Relaxed surfaces of Ba7Ir2O12 (R32)

Miller indices refer to the conventional cell with roughly a = 10.1 Å, c = 12.6 Å. A slab's termination, or an adsorbate's site, needn't be the most stable one. Unless it was free, the lattice is the bulk crystal's, which may come from another functional.

A (12-32) slab (28 Ba, 8 Ir and 48 O atoms, net moment 1.2 μB), relaxed in r2SCAN with the first 31 atoms held:
84
Lattice="10.2481 0 0 0.1636 12.3822 0 0 0 27.451" pbc="T T F"
O 3.577 2.649 11.66
Ba 5.206 4.873 11.712
Ba 8.437 3.022 11.841
O 0.858 2.104 12.027
Ir 2.587 1.037 12.227
Ir 2.7 7.24 12.244
O 4.402 12.348 12.395
Ba 7.053 11.658 12.705
O 1.694 11.759 12.774
Ba 0.164 9.384 12.91
O 1.05 6.731 13.202
O 7.788 8.754 13.191
Ba 1.975 4.147 13.419
O 2.787 8.912 13.413
O 3.757 6.181 13.634
Ba 5.288 8.277 13.699
O 6.835 4.197 13.831
Ba 8.646 6.213 13.752
O 7.79 1.51 14.049
O 2.622 1.567 14.129
O 9.554 3.672 14.227
Ba 0.082 0.767 14.638
O 8.864 10.926 14.586
Ba 3.476 11.299 14.767
O 6.146 10.381 14.953
Ir 7.824 3.135 15.171
Ir 7.875 9.313 15.153
O 9.526 8.242 15.322
Ba 1.929 7.553 15.632
O 6.818 7.654 15.7
Ba 5.288 5.278 15.836
Ba 8.204 1.918 8.065
O 6.526 0.033 8.183
O 7.689 9.736 8.31
O 9.374 11.899 8.369
Ba 10.336 8.981 8.627
O 2.514 9.167 8.571
O 8.769 6.527 8.81
Ba 3.574 7.049 9.001
O 6.051 6.07 9.314
Ir 7.761 11.305 9.281
Ir 7.759 5.113 9.42
O 9.42 3.782 9.45
O 6.689 3.468 9.64
Ba 1.643 3.483 9.958
Ba 5.141 1.154 10.095
O 2.573 0.622 10.277
Ba 7.097 8.225 10.392
O 6.186 10.807 10.357
O 7.82 0.621 10.489
O 8.965 10.29 10.618
Ba 0.295 12.36 10.597
Ba 3.484 10.301 10.699
O 1.692 8.218 10.995
O 2.63 5.551 11.093
O 7.845 5.548 11.291
O 4.481 7.784 11.279
O 6.108 2.642 16.111
O 2.56 4.839 16.1
Ba 6.936 0.046 16.385
O 7.939 4.823 16.44
O 8.827 2.009 16.625
O 1.712 12.363 16.701
Ba 0.118 4.062 16.773
Ba 3.405 2.033 16.896
O 2.863 9.729 16.859
O 7.891 9.762 17.048
O 4.574 11.966 17.321
Ba 5.334 9.182 17.422
Ba 8.759 7.33 17.465
O 3.829 6.897 17.635
O 1.006 6.343 17.879
Ir 2.848 5.194 18.012
Ir 2.772 11.267 18.063
O 4.535 4.252 18.233
Ba 6.947 3.179 18.402
Ba 9.992 0.243 18.574
O 1.913 3.658 18.582
O 1.087 10.497 18.846
O 7.107 0.781 19.01
O 2.564 0.412 19.18
Ba 2.191 8.324 19.265
O 3.938 10.188 19.394
Ba 5.149 12.314 19.93
